Relaxed structures: R-3m NaYS2(0001) on Fm-3m Na2S(111)

4 cells of NaYS2(0001) on 3 of Na2S(111), with [11-20] along [1-21]; the film is strained by +0.2% and +0.2% in the plane and −0.1% along its normal. The learned potential PET-MAD placed the film on the substrate, for up to three pairs of terminations. DFT then relaxed up to 6 Å on each side of the interface, with the rest of the substrate held and the rest of the film rigid, and the same atoms of each slab alone.

The interface (42 Na, 39 S and 12 Y atoms), relaxed in r2SCAN+rVV10:
93
Lattice="0 7.9313 0 -6.8687 -3.9656 0 0 0 50.4" pbc="T T F"
Na -6.864 1.322 6.607
Na -2.284 1.322 6.607
Na -4.574 5.288 6.607
S -6.861 -1.32 7.46
S -4.571 2.645 7.46
S -2.282 6.611 7.46
Na -6.858 -3.96 8.437
Na -4.568 0.006 8.437
Na -2.278 3.972 8.437
Na -2.296 -1.325 10.289
Na -4.585 2.64 10.289
Na -0.006 2.64 10.289
S -4.579 0 11.221
S 0 0 11.221
S -2.29 3.966 11.221
Na -4.579 -2.644 12.155
Na -2.29 1.322 12.155
Na 0 5.287 12.155
Na -4.579 0 14.025
Na 0 0 14.025
Na -2.29 3.966 14.025
S -4.579 -2.644 14.959
S -2.29 1.322 14.959
S 0 5.287 14.959
Na -2.29 -1.322 15.894
Na -4.579 2.644 15.894
Na 0 2.644 15.894
Na -4.579 -2.644 17.764
Na -2.29 1.322 17.764
Na 0 5.287 17.764
S -6.851 -1.337 18.7
S -2.313 -1.33 18.699
S -4.576 2.668 18.699
Na -0.054 -0.027 19.609
Na -4.578 0.061 19.609
Na -2.239 3.934 19.61
Na -6.633 -1.33 21.5
Na -4.692 2.857 21.496
Na -2.419 6.41 21.497
S -4.601 0.158 22.405
Na -2.292 1.323 22.421
S -2.15 3.907 22.406
S -0.126 7.838 22.404
Na -0.004 5.288 23.734
Na -6.783 -2.667 24.661
Na -3.5 -0.744 24.655
Na -3.475 3.382 24.657
S -5.739 -0.685 26.316
S -2.296 1.312 26.253
S -5.715 3.294 26.316
S -2.304 5.292 26.316
Y -4.594 1.307 27.796
Y -1.152 3.303 27.795
Y -4.586 5.277 27.846
Y -1.145 7.255 27.796
S -3.433 -0.659 29.324
S -0.024 1.312 29.323
S -3.435 3.278 29.323
S -0.008 5.276 29.313
Na -5.732 -0.672 31.087
Na -2.297 1.311 31.087
Na -5.732 3.294 31.087
Na -2.297 5.276 31.087
S -4.587 1.311 32.848
S -1.153 3.294 32.848
S -4.587 5.276 32.848
S -1.153 7.259 32.848
Y -3.442 -0.672 34.362
Y -0.008 1.311 34.362
Y -3.442 3.294 34.362
Y -0.008 5.276 34.362
S -5.732 -0.672 35.876
S -2.297 1.311 35.876
S -5.732 3.294 35.876
S -2.297 5.276 35.876
Na -4.587 1.311 37.638
Na -1.153 3.294 37.638
Na -4.587 5.276 37.638
Na -1.153 7.259 37.638
S -6.852 -2.655 39.411
S -3.469 -0.672 39.414
S -6.852 1.31 39.411
S -3.469 3.294 39.414
Y -2.275 1.308 40.886
Y -2.275 5.274 40.886
Y -5.756 -0.676 40.953
Y -5.756 3.29 40.953
S -1.165 -0.672 42.401
S -1.165 3.293 42.401
S -4.568 1.309 42.462
S -4.568 5.275 42.462
Na -3.411 -0.674 43.81
Na -3.411 3.292 43.81

The strained slab of R-3m NaYS2(0001) alone (12 Na, 24 S and 12 Y atoms), relaxed in r2SCAN+rVV10:
48
Lattice="0 7.9313 0 -6.8687 -3.9656 0 0 0 32" pbc="T T F"
Na -3.481 -0.673 6.557
Na -3.481 3.294 6.557
S -2.313 1.311 7.895
S -2.313 5.276 7.895
S -5.726 -0.672 7.957
S -5.726 3.294 7.957
Y -1.129 3.292 9.41
Y -1.129 7.258 9.409
Y -4.614 -2.656 9.47
Y -4.615 1.31 9.469
S -0.036 1.31 10.949
S -0.036 5.275 10.948
S -3.422 -0.673 10.952
S -3.422 3.293 10.952
Na -5.736 -0.672 12.722
Na -2.302 1.311 12.722
Na -5.736 3.294 12.722
Na -2.302 5.276 12.722
S -4.591 1.311 14.483
S -1.157 3.294 14.483
S -4.591 5.276 14.483
S -1.157 7.259 14.483
Y -3.446 -0.672 15.997
Y -0.012 1.311 15.997
Y -3.446 3.294 15.997
Y -0.012 5.276 15.997
S -5.736 -0.672 17.511
S -2.302 1.311 17.511
S -5.736 3.294 17.511
S -2.302 5.276 17.511
Na -4.591 1.311 19.272
Na -1.157 3.294 19.272
Na -4.591 5.276 19.272
Na -1.157 7.259 19.272
S -6.856 -2.655 21.046
S -3.473 -0.672 21.049
S -6.856 1.31 21.046
S -3.473 3.294 21.049
Y -2.279 1.308 22.52
Y -2.279 5.274 22.52
Y -5.761 -0.676 22.588
Y -5.761 3.29 22.588
S -1.169 -0.672 24.036
S -1.169 3.293 24.036
S -4.572 1.309 24.097
S -4.572 5.275 24.097
Na -3.416 -0.674 25.445
Na -3.416 3.292 25.445
